Relaxed structures from a DFT study of rock-salt MgO; (001) film clamped to the lattice of NbN

They can include metastable forms, forms that only their symmetry keeps from distorting, and reference structures, such as a clean host or a free molecule. Many lattices were held, and may come from another functional. Learned potentials proposed many of the starting structures, and made any amorphous part.

A crystal, started in the rock salt structure (MgO), relaxed in PBEsol while clamped as a (001) film:
{"group": "I4/mmm", "cell": {"a": 3.098, "c": 4.117}, "sites": [["Mg", "2b", 0, 0, 0.5], ["O", "2a", 0, 0, 0]]}

A crystal, started in the rock salt structure (MgO), relaxed in r2SCAN+rVV10 while clamped as a (001) film:
{"group": "I4/mmm", "cell": {"a": 3.115, "c": 4.075}, "sites": [["Mg", "2b", 0, 0, 0.5], ["O", "2a", 0, 0, 0]]}

A crystal, started in the rock salt structure (MgO), relaxed in LDA while clamped as a (001) film:
{"group": "I4/mmm", "cell": {"a": 3.082, "c": 4.06}, "sites": [["Mg", "2b", 0, 0, 0.5], ["O", "2a", 0, 0, 0]]}
